Relaxed structures from a DFT study of interstitial F in amorphous InGaZnO4 of low density (5.24 g/cm³)

They can include metastable forms and reference structures, such as a clean host or a free molecule. Learned potentials proposed many of the starting structures, and made any amorphous part.

A periodic cell (FGa24In24O96Zn24, charge -1), relaxed in r2SCAN:
169
Lattice="13.4297 0 0 0 13.4297 0 0 0 13.4297" pbc="T T T"
In 7.586 5.113 0.134
Zn 4.106 5.992 0.144
O 4.152 2.087 0.212
O 8.85 9.808 0.306
O 7.015 1.737 0.498
O 12.514 2.4 0.7
O 11.296 7.901 0.782
O 9.994 1.47 1.035
Ga 9.702 11.247 1.097
O 2.03 0.01 1.3
O 1.809 3.015 1.412
O 8.471 6.443 1.407
In 9.427 8.208 1.532
Ga 4.914 10.687 1.521
O 5.156 12.616 1.544
In 13.207 8.116 1.725
O 12.535 13.155 1.691
O 3.544 5.225 1.754
O 7.768 3.908 1.905
In 0.562 1.284 2.011
Ga 3.506 3.402 2.143
Ga 6.671 2.513 2.203
O 3.243 10.547 2.153
O 8.645 12.25 2.195
In 11.182 2.804 2.289
O 10.802 10.491 2.358
Zn 3.021 12.455 2.543
Zn 9.368 0.49 2.628
O 1.636 7.676 2.577
O 6.307 10.495 2.727
Zn 8.918 5.138 2.827
Zn 12.478 11.546 2.8
O 5.038 2.766 2.943
O 10.826 4.717 2.87
O 0.106 9.866 2.943
In 6.709 12.617 2.939
O 7.566 1.185 3.117
Zn 2.141 9.43 3.252
In 2.391 5.957 3.382
O 12.069 7.334 3.375
O 8.716 8.504 3.449
O 12.822 2.299 3.601
O 0.434 4.98 3.699
O 1.763 1.502 3.835
O 10.309 1.539 3.882
O 2.882 3.911 3.929
Ga 12.1 5.572 3.904
Zn 9.734 10.196 3.905
Ga 1.099 3.243 4.219
Ga 6.707 9.674 4.29
O 3.061 12.465 4.427
O 12.286 12.639 4.491
O 8.205 5.478 4.588
O 6.292 7.928 4.645
Ga 11.904 0.993 4.664
Ga 8.044 7.283 4.71
In 12.748 8.744 4.725
O 6.568 13.01 4.942
Zn 7.94 1.072 5.022
Zn 4.446 3.228 4.984
O 8.169 10.634 5.039
O 3.409 6.553 5.101
O 2.985 9.312 5.14
Ga 2.571 0.605 5.218
O 11.087 9.862 5.327
Zn 4.556 8.105 5.522
O 6.595 2.468 5.638
O 5.546 10.396 5.642
Zn 3.71 11.112 5.568
O 11.828 5.534 5.727
O 4.086 1.479 5.768
O 0.414 10.218 5.817
O 0.997 3.569 6.027
O 0.545 7.542 5.987
In 7.716 4.101 6.103
O 8.873 7.92 6.209
Ga 6.853 11.653 6.168
In 12.281 11.532 6.254
Ga 1.653 9.01 6.429
O 11.926 1.387 6.463
O 8.702 0.539 6.644
Ga 5.64 1.106 6.63
In 0.308 5.491 6.575
O 1.47 0.622 6.683
O 4.487 4.31 6.712
Ga 3.466 5.817 6.768
In 9.52 9.869 6.774
O 9.504 3.56 6.93
Zn 10.102 1.77 7.097
Zn 10.938 4.727 7.252
In 0.209 2.258 7.371
O 7.226 5.567 7.418
O 10.499 11.628 7.365
O 5.904 12.816 7.356
O 3.211 11.604 7.467
O 4.522 7.29 7.553
O 7.852 10.96 7.664
O 1.967 5.744 7.809
In 8.747 6.899 7.978
O 12.697 4.162 8.119
O 13.129 11.92 8.107
O 2.136 8.906 8.169
O 5.59 1.9 8.326
Ga 4.805 11.735 8.349
In 1.588 12.698 8.263
In 8.97 12.722 8.324
Ga 5.892 6.361 8.391
Zn 4.652 3.561 8.493
Zn 12.06 13.35 8.643
O 9.594 8.834 8.69
O 10.41 5.988 8.76
O 10.425 0.799 8.903
Zn 1.34 7.272 8.883
O 5.458 10.11 8.886
O 0.183 1.117 9.072
O 7.099 7.624 9.079
In 3.881 8.803 9.324
In 7.55 9.818 9.393
O 5.114 5.174 9.544
O 12.998 6.949 9.454
In 11.143 7.826 9.649
O 7.523 0.066 9.688
Ga 5.849 0.808 9.761
O 4.631 12.782 9.859
In 12.463 4.988 10.03
F 3.692 2.915 10.142
O 9.091 11.488 10.345
O 2.528 7.361 10.429
O 1.784 12.617 10.352
Zn 10.508 1.707 10.554
Zn 3.907 6.036 10.745
O 10.888 3.639 10.78
Zn 0.657 0.773 10.884
O 5.142 7.781 11.006
Ga 3.367 12.012 11.037
Zn 7.101 7.382 11.089
O 3.518 10.15 11.098
O 7.791 9.217 11.326
Ga 8.304 12.905 11.266
O 5.855 1.613 11.403
O 11.249 9 11.357
Ga 9.777 4.959 11.537
O 11.18 6.229 11.493
O 12.153 1.042 11.606
O 8.233 5.944 11.625
O 0.052 4.276 11.712
Zn 9.909 10.333 11.706
O 9.203 1.004 11.837
In 4.77 3.293 11.976
O 3.177 4.797 12.137
Zn 1.769 7.588 12.164
O 1.611 1.677 12.253
Zn 12.248 2.93 12.289
Ga 4.372 8.944 12.267
Ga 11.827 7.668 12.502
O 7.131 12.296 12.528
O 3.816 12.879 12.57
Zn 7.205 10.352 12.78
In 1.607 3.677 12.884
O 9.163 3.809 12.898
O 5.671 4.95 12.908
O 10.434 11.925 12.996
In 5.694 0.294 13.138
O 0.164 7.698 13.056
O 3.375 7.747 13.221
Ga 2.816 0.816 13.316
Ga 8.696 2.063 13.262
In 11.496 0.249 13.415
O 5.456 9.854 13.426

A periodic cell (FGa24In24O96Zn24, charge -1), relaxed in HSE06:
169
Lattice="13.4297 0 0 0 13.4297 0 0 0 13.4297" pbc="T T T"
In 11.57 0.298 0.049
In 7.574 5.103 0.116
O 4.199 2.04 0.171
Zn 4.11 5.984 0.166
O 8.798 9.818 0.379
O 7.036 1.716 0.506
O 12.558 2.422 0.738
O 11.269 7.98 0.768
O 10.038 1.524 1.02
Ga 9.726 11.226 1.093
O 2.075 0.03 1.316
O 1.862 3.016 1.392
O 8.46 6.413 1.382
In 9.368 8.183 1.485
Ga 4.956 10.662 1.505
O 5.193 12.591 1.527
In 13.18 8.14 1.733
O 12.602 13.191 1.736
O 3.551 5.264 1.797
O 7.758 3.894 1.876
In 0.623 1.303 2.04
O 8.649 12.336 2.052
Ga 6.664 2.505 2.198
Ga 3.502 3.453 2.189
O 3.292 10.532 2.159
In 11.232 2.804 2.327
O 10.795 10.561 2.416
Zn 3.073 12.44 2.533
Zn 9.352 0.55 2.596
O 1.614 7.676 2.557
O 6.333 10.474 2.727
Zn 8.907 5.113 2.815
Zn 12.479 11.569 2.836
O 5.04 2.8 2.941
O 10.824 4.702 2.893
In 6.764 12.592 2.886
O 0.101 9.863 2.956
O 7.554 1.195 3.135
Zn 2.146 9.424 3.224
In 2.353 5.977 3.389
O 12.087 7.328 3.374
O 8.781 8.414 3.439
O 12.848 2.287 3.633
O 0.418 4.971 3.677
O 1.782 1.532 3.858
O 10.348 1.523 3.869
O 2.862 3.936 3.948
Ga 12.096 5.573 3.916
Zn 9.75 10.089 3.927
Ga 1.089 3.26 4.248
Ga 6.662 9.681 4.314
O 3.032 12.464 4.424
O 12.297 12.626 4.548
O 8.158 5.457 4.569
O 6.277 7.927 4.624
Ga 11.918 0.977 4.685
Ga 8.022 7.266 4.696
In 12.753 8.73 4.728
O 6.642 12.919 4.883
Zn 4.408 3.232 5.001
Zn 7.908 1.017 5.052
O 3.372 6.533 5.106
O 2.972 9.297 5.141
O 8.171 10.548 5.066
Ga 2.571 0.6 5.224
O 11.084 9.795 5.367
Zn 4.537 8.065 5.517
Zn 3.687 11.103 5.556
O 4.102 1.464 5.741
O 6.619 2.433 5.7
O 11.822 5.534 5.738
O 5.532 10.401 5.657
O 0.391 10.192 5.84
O 0.976 3.605 6.045
O 0.544 7.525 5.973
In 7.727 4.085 6.084
O 8.824 7.878 6.22
Ga 6.868 11.635 6.171
In 12.257 11.483 6.278
Ga 1.643 8.992 6.426
O 11.938 1.397 6.478
O 8.744 0.465 6.643
In 0.271 5.506 6.618
O 1.506 0.671 6.712
Ga 5.609 1.133 6.678
O 4.425 4.29 6.735
Ga 3.416 5.803 6.773
In 9.499 9.816 6.791
O 9.508 3.55 6.892
Zn 10.086 1.758 7.094
Zn 10.929 4.718 7.272
O 5.877 12.815 7.307
In 0.215 2.277 7.375
O 7.195 5.505 7.422
O 10.493 11.548 7.387
O 3.173 11.633 7.445
O 4.493 7.253 7.534
O 7.841 10.944 7.694
O 1.931 5.75 7.829
In 8.704 6.848 7.97
O 12.684 4.156 8.143
O 13.117 11.97 8.092
O 2.111 8.894 8.169
Ga 4.771 11.741 8.306
In 1.574 12.716 8.258
In 9.019 12.691 8.348
O 5.533 1.885 8.366
Ga 5.842 6.302 8.363
Zn 4.585 3.541 8.52
Zn 12.072 13.423 8.612
O 9.551 8.774 8.689
O 10.34 5.95 8.783
O 5.364 10.083 8.802
O 10.424 0.835 8.905
Zn 1.296 7.281 8.907
O 7.047 7.567 9.04
O 0.192 1.158 9.082
In 3.824 8.791 9.341
In 7.406 9.71 9.295
O 12.932 6.914 9.382
O 5.061 5.157 9.545
O 7.506 0.021 9.658
In 11.09 7.785 9.656
Ga 5.845 0.777 9.772
O 4.626 12.754 9.837
In 12.478 4.98 10.048
F 3.644 2.901 10.186
O 1.784 12.615 10.338
O 9.32 11.686 10.367
O 2.474 7.365 10.452
Zn 10.526 1.722 10.571
O 10.907 3.679 10.814
Zn 3.857 6.031 10.75
Zn 0.666 0.779 10.889
O 5.091 7.769 10.967
Ga 3.364 12.003 11.026
Zn 7.064 7.38 11.067
O 3.512 10.143 11.1
O 7.628 9.25 11.225
Ga 8.316 12.962 11.246
O 11.359 9.059 11.286
O 5.871 1.611 11.392
Ga 9.771 5 11.529
O 11.157 6.306 11.49
Zn 10.399 10.671 11.538
O 12.159 1.071 11.649
O 8.222 5.969 11.62
O 0.061 4.3 11.738
O 9.19 1.055 11.832
In 4.78 3.279 11.981
O 3.185 4.784 12.163
Zn 1.78 7.642 12.217
O 1.617 1.666 12.269
Zn 12.246 2.963 12.329
Ga 4.403 8.949 12.256
Ga 11.828 7.742 12.5
O 7.152 12.32 12.486
O 3.829 12.87 12.549
Zn 7.266 10.376 12.725
In 1.622 3.658 12.871
O 9.145 3.835 12.871
O 5.67 4.939 12.9
In 5.71 0.29 13.124
O 0.152 7.757 13.077
O 10.623 11.91 13.07
O 3.411 7.755 13.219
Ga 2.841 0.804 13.31
Ga 8.706 2.091 13.271
O 5.492 9.856 13.401
